Relaxed point defects in Ga3AlO6 (P-1)

Each is one defect in a periodic cell, named by the atoms that it adds and removes. Nearby atoms may have rearranged, and its site needn't be the most stable one. Unless it was free, the lattice is the bulk crystal's, which may come from another functional.

One interstitial Ag atom (AgAl10Ga30O60, charge +1), loosely relaxed in r2SCAN:
101
Lattice="4.5004 7.4543 5.6025 7.4972 -4.6652 5.5853 9.0047 -1.3901 -5.5928" pbc="T T T"
O 7.499 -1.056 -4.263
O 12.108 -2.494 -2.15
Ga 6.029 0.67 -1.665
Ga 8.99 0.688 -1.648
O 4.5 -0.298 -1.428
Ga 12.099 0.424 -1.438
O 7.516 -0.355 -1.328
O 10.474 -0.353 -1.339
O 13.668 -0.411 -1.246
Ga 10.504 -2.232 -1.058
Al 7.518 -2.19 -1.005
Al 13.569 -2.237 -0.994
Ga 12.048 4.037 -0.935
O 13.549 -4.019 -0.356
O 9.089 2.093 -0.415
O 5.989 2.009 -0.349
O 11.984 1.984 -0.33
O 6.055 -2.003 0.316
O 8.967 -2.041 0.343
O 12.066 -1.991 0.334
O 10.492 4.039 0.332
O 13.541 4.074 0.342
O 15.01 -2.073 0.363
Ga 12.022 -3.863 1.047
Al 15.005 -3.891 0.993
Al 4.568 2.111 0.976
Ga 7.53 2.202 1.041
Al 10.514 2.194 0.98
Ga 13.505 2.202 1.057
O 4.573 0.275 1.229
O 10.506 0.356 1.321
O 1.505 0.224 1.352
O 7.553 0.316 1.374
O 13.479 0.311 1.392
Ga 6.051 -0.696 1.65
Ga 9.043 -0.718 1.649
Ga 14.974 -0.723 1.645
Ga 3.065 -0.689 1.653
Ga 11.975 -0.694 1.684
Ga 10.522 5.353 1.678
Ga 13.481 5.367 1.687
O 16.475 -3.588 2.135
O 7.578 -3.48 2.138
O 10.451 -3.485 2.131
O 5.966 2.523 2.148
O 9.088 2.572 2.127
O 11.936 2.57 2.145
O 13.587 -3.504 2.158
O 3.18 2.078 2.218
O 15.04 2.601 2.168
O 5.98 -1.192 3.412
O 9.083 -1.158 3.433
O 15.054 -1.109 3.432
O 17.832 -0.66 3.355
O 7.435 4.917 3.419
O 10.569 4.9 3.45
O 13.442 4.891 3.44
O 4.548 5.006 3.445
O 11.934 -1.158 3.45
Ga 7.544 -3.949 3.894
Ga 10.501 -3.941 3.902
Ga 6.044 2.136 3.937
Ga 9.045 2.107 3.893
Ga 11.976 2.131 3.929
Ga 14.967 2.108 3.931
Ga 17.953 2.099 3.928
O 7.54 1.101 4.183
O 13.465 1.097 4.204
O 10.513 1.054 4.254
O 16.444 1.14 4.358
Ga 7.514 -0.789 4.522
Ga 13.492 -0.788 4.538
Ga 8.998 5.276 4.534
Al 10.507 -0.783 4.596
Al 16.453 -0.699 4.601
Al 6.02 5.304 4.584
O 7.481 -2.659 5.238
O 10.535 -2.625 5.244
O 8.953 3.404 5.243
O 6.008 3.488 5.216
O 12.053 3.453 5.235
O 14.965 3.415 5.265
O 9.038 -0.576 5.91
O 15.034 -0.596 5.928
O 7.471 5.431 5.936
O 11.935 -0.678 5.992
Ga 8.979 -2.611 6.522
Al 7.451 3.647 6.573
Ga 10.516 3.641 6.636
Al 13.503 3.602 6.584
O 7.349 1.821 6.818
O 10.542 1.762 6.911
O 13.505 1.767 6.906
Ga 8.916 0.981 7.018
O 16.524 1.712 7.014
Ga 12.029 0.728 7.226
Ga 14.993 0.743 7.242
O 8.911 3.902 7.729
Ag 9.776 -0.918 8.386
O 13.524 2.468 9.839
O 10.513 2.583 9.815

One interstitial Ag atom (AgAl10Ga30O60, charge +3), loosely relaxed in r2SCAN:
101
Lattice="4.5004 7.4543 5.6025 7.4972 -4.6652 5.5853 9.0047 -1.3901 -5.5928" pbc="T T T"
O 7.53 -1.052 -4.29
O 8.964 -2.51 -2.196
O 12.058 -2.476 -2.037
Ga 12.006 0.663 -1.68
Ga 5.955 0.664 -1.623
Ga 8.949 0.729 -1.639
O 4.408 -0.338 -1.373
O 10.465 -0.276 -1.391
O 13.487 -0.359 -1.307
O 7.474 -0.33 -1.303
Al 7.522 -2.157 -1.031
Al 13.526 -2.167 -0.957
Ga 10.46 -2.145 -1.003
Ga 12.003 3.844 -1.038
O 13.551 -4.03 -0.358
O 11.97 1.987 -0.338
O 5.911 2.052 -0.349
O 9.022 2.052 -0.335
Ag 2.999 0.005 0.013
O 14.949 -2.072 0.347
O 5.983 -2.009 0.346
O 8.946 -2.02 0.343
O 10.486 4.018 0.343
O 12.042 -1.988 0.364
O 13.602 4.018 0.359
Ga 12.041 -3.906 0.982
Al 14.981 -3.89 1.019
Ga 7.505 2.224 1.044
Al 10.496 2.21 0.984
Ga 13.474 2.184 1.02
Al 4.515 2.321 1.051
O 10.475 0.385 1.337
O 4.448 0.468 1.307
O 7.46 0.331 1.41
O 13.543 0.326 1.45
O 1.579 0.371 1.377
Ga 5.902 -0.629 1.623
Ga 8.98 -0.644 1.6
Ga 11.987 -0.604 1.601
Ga 10.557 5.342 1.646
Ga 13.553 5.411 1.628
Ga 14.991 -0.792 1.686
O 10.444 -3.562 2.013
O 9.066 2.576 2.141
O 11.951 2.573 2.13
O 7.591 -3.525 2.185
O 13.535 -3.538 2.183
O 16.4 -3.483 2.165
O 5.949 2.57 2.159
O 15.163 2.586 2.202
O 3.055 2.655 2.18
O 9.168 -1.2 3.408
O 11.839 -1.195 3.394
O 5.905 -1.132 3.397
O 7.448 4.818 3.425
O 4.557 4.899 3.442
O 10.599 4.898 3.431
Ga 10.538 -2.638 3.476
O 15.053 -1.165 3.464
O 17.938 -1.167 3.451
Ga 5.97 2.002 3.889
Ga 9.01 2.063 3.87
Ga 12.01 2.194 3.907
Ga 7.596 -4.025 3.962
Ga 15.013 2 3.995
Ga 18.027 2.037 4.002
O 13.456 1.076 4.148
O 7.516 1.041 4.17
O 10.54 1.138 4.249
O 16.527 1.018 4.263
Ga 7.464 -0.831 4.527
Ga 9.032 5.177 4.465
Ga 13.528 -0.782 4.572
Al 16.508 -0.807 4.61
Al 5.988 5.149 4.554
Al 10.512 -0.522 4.817
O 7.503 -2.646 5.238
O 5.994 3.317 5.216
O 8.998 3.315 5.247
O 14.96 3.393 5.219
O 12.049 3.477 5.245
O 10.549 -2.365 5.28
O 15.035 -0.582 5.932
O 9 -0.521 5.936
O 7.453 5.159 5.912
O 12.004 -0.522 5.966
Al 7.485 3.308 6.349
Al 13.474 3.575 6.547
Ga 8.964 -2.369 6.724
Ga 10.536 3.625 6.655
O 7.458 1.653 6.932
O 13.517 1.768 6.902
O 16.537 1.683 6.988
O 10.483 1.755 7.015
Ga 8.99 0.731 7.313
Ga 14.997 0.74 7.272
Ga 12.029 0.792 7.293
Ga 7.477 5.393 7.727
O 8.837 3.982 7.784
O 10.544 2.461 9.78
O 13.557 2.342 9.892

One interstitial Ag atom (AgAl10Ga30O60, charge -1), loosely relaxed in r2SCAN:
101
Lattice="4.5004 7.4543 5.6025 7.4972 -4.6652 5.5853 9.0047 -1.3901 -5.5928" pbc="T T T"
O 7.472 -1.045 -4.262
O 12.103 -2.47 -2.167
Ga 6.03 0.666 -1.67
Ga 8.988 0.727 -1.644
O 4.491 -0.303 -1.503
Ga 12.045 0.459 -1.481
O 7.518 -0.352 -1.329
O 10.434 -0.354 -1.312
O 13.627 -0.392 -1.209
Ga 10.497 -2.226 -1.084
Al 7.513 -2.184 -1.003
Al 13.55 -2.213 -0.991
Ga 11.979 3.987 -0.967
O 13.537 -4 -0.356
O 5.993 1.998 -0.355
O 9.051 2.08 -0.356
O 11.954 1.988 -0.312
O 6.072 -2.014 0.311
O 8.955 -2.037 0.344
O 12.061 -1.983 0.325
O 13.509 4.063 0.32
O 14.997 -2.064 0.368
O 10.449 4.042 0.368
Al 4.565 2.04 0.945
Al 15.002 -3.879 0.998
Ga 12.015 -3.843 1.045
Al 10.493 2.205 1.003
Ga 13.496 2.205 1.046
O 4.628 0.202 1.105
Ga 7.523 2.193 1.064
O 1.427 0.201 1.284
O 10.513 0.37 1.34
O 7.565 0.303 1.393
O 13.497 0.323 1.422
Ga 3.046 -0.594 1.644
Ga 6.074 -0.726 1.661
Ga 9.062 -0.719 1.661
Ga 11.987 -0.685 1.675
Ga 14.998 -0.711 1.656
Ga 13.437 5.34 1.675
Ga 10.499 5.365 1.689
O 16.448 -3.555 2.149
O 10.447 -3.445 2.115
O 5.931 2.474 2.142
O 11.929 2.589 2.149
O 7.572 -3.49 2.154
O 13.58 -3.495 2.154
O 3.135 1.767 2.169
O 9.075 2.567 2.169
O 15.037 2.605 2.166
Ag 2.953 3.802 2.591
O 5.965 -1.178 3.426
O 9.082 -1.162 3.447
O 11.926 -1.165 3.438
O 15.042 -1.122 3.446
O 17.816 -0.884 3.416
O 7.444 4.92 3.425
O 13.421 4.882 3.437
O 4.641 5.142 3.417
O 10.564 4.909 3.458
Ga 7.528 -3.978 3.918
Ga 10.503 -3.905 3.888
Ga 6.012 2.13 3.947
Ga 9.03 2.098 3.942
Ga 11.969 2.139 3.925
Ga 14.965 2.1 3.929
Ga 17.94 2.125 3.934
O 7.515 1.098 4.197
O 13.458 1.099 4.205
O 19.478 1.169 4.209
O 10.513 1.05 4.26
O 16.45 1.111 4.316
Ga 7.511 -0.796 4.542
Ga 13.483 -0.794 4.536
Ga 8.993 5.289 4.547
Al 10.509 -0.785 4.605
Al 16.449 -0.732 4.617
Al 6.04 5.332 4.605
O 10.561 -2.617 5.239
O 14.974 3.429 5.246
O 6.013 3.496 5.219
O 12.053 3.454 5.242
O 7.462 -2.665 5.251
O 8.936 3.429 5.255
O 9.039 -0.599 5.926
O 15.022 -0.598 5.943
O 7.461 5.454 5.949
O 11.964 -0.662 5.96
Ga 8.972 -2.581 6.605
Ga 10.494 3.646 6.648
Al 13.503 3.633 6.58
Al 7.46 3.655 6.583
O 7.397 1.82 6.858
O 10.499 1.785 6.903
O 13.554 1.816 6.865
O 16.511 1.726 6.978
Ga 12.057 0.826 7.156
Ga 8.917 0.871 7.165
Ga 14.995 0.742 7.252
O 8.903 3.957 7.744
O 13.548 2.493 9.835

One interstitial Ag atom (AgAl10Ga30O60, atomic moments summing to 0.8 μB), loosely relaxed in r2SCAN:
101
Lattice="4.5004 7.4543 5.6025 7.4972 -4.6652 5.5853 9.0047 -1.3901 -5.5928" pbc="T T T"
O 7.483 -1.046 -4.261
O 12.101 -2.464 -2.164
Ga 6.026 0.666 -1.668
Ga 8.982 0.72 -1.646
O 4.489 -0.303 -1.493
Ga 12.049 0.442 -1.468
O 7.514 -0.352 -1.33
O 10.436 -0.352 -1.319
O 13.633 -0.391 -1.218
Ga 10.496 -2.227 -1.076
Al 7.51 -2.185 -1.002
Al 13.553 -2.214 -0.992
Ga 11.987 4.016 -0.937
O 13.537 -3.999 -0.355
O 5.989 2.001 -0.353
O 9.059 2.081 -0.369
O 11.956 1.994 -0.337
O 6.065 -2.013 0.312
O 8.956 -2.037 0.346
O 12.061 -1.982 0.328
O 13.512 4.066 0.326
O 15.001 -2.064 0.367
O 10.456 4.042 0.364
Al 4.565 2.049 0.947
Al 15.005 -3.878 1
Ga 12.016 -3.844 1.046
Al 10.494 2.199 0.998
Ga 13.498 2.202 1.046
O 4.609 0.214 1.132
Ga 7.522 2.193 1.06
O 1.447 0.202 1.292
O 10.511 0.363 1.336
O 7.557 0.305 1.39
O 13.486 0.32 1.416
Ga 3.047 -0.627 1.641
Ga 6.065 -0.722 1.658
Ga 9.054 -0.717 1.661
Ga 11.981 -0.691 1.682
Ga 14.982 -0.715 1.653
Ga 13.45 5.347 1.683
Ga 10.506 5.368 1.69
O 16.464 -3.555 2.148
O 7.57 -3.494 2.148
O 10.449 -3.445 2.12
O 5.932 2.48 2.146
O 11.931 2.578 2.141
O 13.582 -3.496 2.156
O 3.133 1.842 2.175
O 9.074 2.563 2.161
O 15.035 2.602 2.166
Ag 2.9 3.82 2.62
O 5.967 -1.177 3.424
O 11.933 -1.16 3.448
O 15.052 -1.125 3.44
O 17.852 -0.872 3.4
O 7.438 4.917 3.421
O 13.424 4.884 3.44
O 4.604 5.126 3.416
O 9.081 -1.154 3.451
O 10.562 4.904 3.456
Ga 7.529 -3.968 3.913
Ga 10.498 -3.913 3.891
Ga 6.024 2.124 3.945
Ga 9.036 2.098 3.932
Ga 11.977 2.136 3.92
Ga 14.971 2.095 3.93
Ga 17.941 2.133 3.932
O 7.525 1.096 4.205
O 13.463 1.095 4.211
O 19.481 1.183 4.213
O 10.518 1.053 4.264
O 16.458 1.103 4.302
Ga 7.51 -0.795 4.54
Ga 13.493 -0.796 4.539
Ga 8.991 5.285 4.545
Al 10.511 -0.783 4.608
Al 16.46 -0.735 4.607
Al 6.03 5.326 4.595
O 7.467 -2.661 5.25
O 10.554 -2.618 5.24
O 12.051 3.448 5.24
O 14.976 3.424 5.247
O 6.004 3.492 5.214
O 8.938 3.421 5.253
O 9.047 -0.601 5.948
O 15.026 -0.601 5.939
O 7.458 5.444 5.94
O 11.953 -0.664 5.985
Ga 8.97 -2.591 6.587
Ga 10.495 3.642 6.644
Al 13.505 3.631 6.581
Al 7.455 3.653 6.581
O 7.379 1.819 6.857
O 10.5 1.773 6.913
O 13.555 1.811 6.874
O 16.515 1.723 6.971
Ga 8.903 0.895 7.138
Ga 15.002 0.739 7.248
Ga 12.061 0.828 7.157
O 8.903 3.949 7.739
O 13.537 2.486 9.831

One interstitial Ag atom (AgAl10Ga30O60, charge +2, atomic moments summing to 0.9 μB), loosely relaxed in r2SCAN:
101
Lattice="4.5004 7.4543 5.6025 7.4972 -4.6652 5.5853 9.0047 -1.3901 -5.5928" pbc="T T T"
O 7.52 -1.049 -4.254
O 12.115 -2.512 -2.139
Ga 6.025 0.667 -1.657
Ga 8.991 0.664 -1.627
O 4.496 -0.303 -1.421
Ga 12.115 0.367 -1.414
O 7.513 -0.361 -1.327
O 10.48 -0.371 -1.343
Ga 10.505 -2.247 -1.05
Al 7.513 -2.192 -1.004
Al 13.575 -2.248 -0.983
Ga 12.032 4.086 -0.919
O 11.93 1.994 -0.426
O 9.085 2.092 -0.422
O 13.557 -4.013 -0.336
O 5.991 2.007 -0.344
O 6.046 -1.993 0.308
O 8.971 -2.039 0.347
O 12.074 -1.988 0.34
O 10.484 4.048 0.324
O 13.527 4.07 0.329
O 15.031 -2.075 0.375
Al 15.021 -3.885 1.01
Al 4.581 2.113 0.974
Ga 7.525 2.199 1.043
Al 10.493 2.192 0.967
Ga 12.03 -3.854 1.064
Ga 13.511 2.207 1.051
O 4.555 0.281 1.255
O 10.496 0.354 1.317
O 1.519 0.193 1.367
O 7.552 0.312 1.394
O 13.462 0.318 1.356
Ga 14.958 -0.713 1.643
Ga 3.07 -0.737 1.659
Ga 6.047 -0.697 1.655
Ga 9.04 -0.729 1.671
Ga 11.965 -0.693 1.692
Ga 13.485 5.348 1.696
Ga 10.529 5.367 1.677
O 7.58 -3.461 2.131
O 10.452 -3.475 2.137
O 9.082 2.572 2.123
O 11.931 2.561 2.105
O 16.541 -3.574 2.156
O 13.605 -3.503 2.17
O 3.182 2.1 2.239
O 5.967 2.516 2.154
O 15.036 2.622 2.163
O 17.839 -0.688 3.34
O 5.982 -1.21 3.416
O 15.053 -1.104 3.427
O 7.416 4.916 3.41
O 10.567 4.891 3.443
O 13.441 4.876 3.446
O 4.479 4.988 3.419
O 11.939 -1.159 3.456
O 9.086 -1.146 3.475
Ga 10.494 -3.955 3.902
Ga 7.537 -3.934 3.881
Ga 6.06 2.127 3.939
Ga 9.057 2.103 3.886
Ga 11.982 2.143 3.906
Ga 14.973 2.11 3.924
Ga 17.947 2.149 3.919
O 7.557 1.096 4.225
O 13.468 1.101 4.187
O 4.688 0.958 4.339
O 10.526 1.058 4.262
O 16.464 1.131 4.325
Ga 7.504 -0.793 4.531
Ga 13.496 -0.785 4.537
Ga 8.99 5.266 4.519
Al 10.527 -0.779 4.611
Al 16.44 -0.701 4.606
Al 6 5.298 4.569
O 7.493 -2.656 5.248
O 8.946 3.399 5.238
O 5.986 3.489 5.206
O 12.052 3.453 5.23
O 10.539 -2.634 5.254
O 14.975 3.406 5.271
O 15.031 -0.594 5.923
O 7.461 5.425 5.916
O 11.936 -0.679 6
O 9.091 -0.582 6.006
Ga 8.989 -2.671 6.496
Al 13.508 3.607 6.582
Al 7.444 3.66 6.563
Ga 10.518 3.659 6.625
O 7.327 1.843 6.834
O 10.542 1.783 6.92
O 13.511 1.776 6.906
Ga 8.907 1.046 6.994
O 16.527 1.715 7.002
Ga 14.998 0.745 7.236
Ga 12.034 0.751 7.201
O 8.906 3.922 7.716
Ag 9.762 -0.929 8.378
O 13.502 2.462 9.831
O 10.497 2.612 9.801
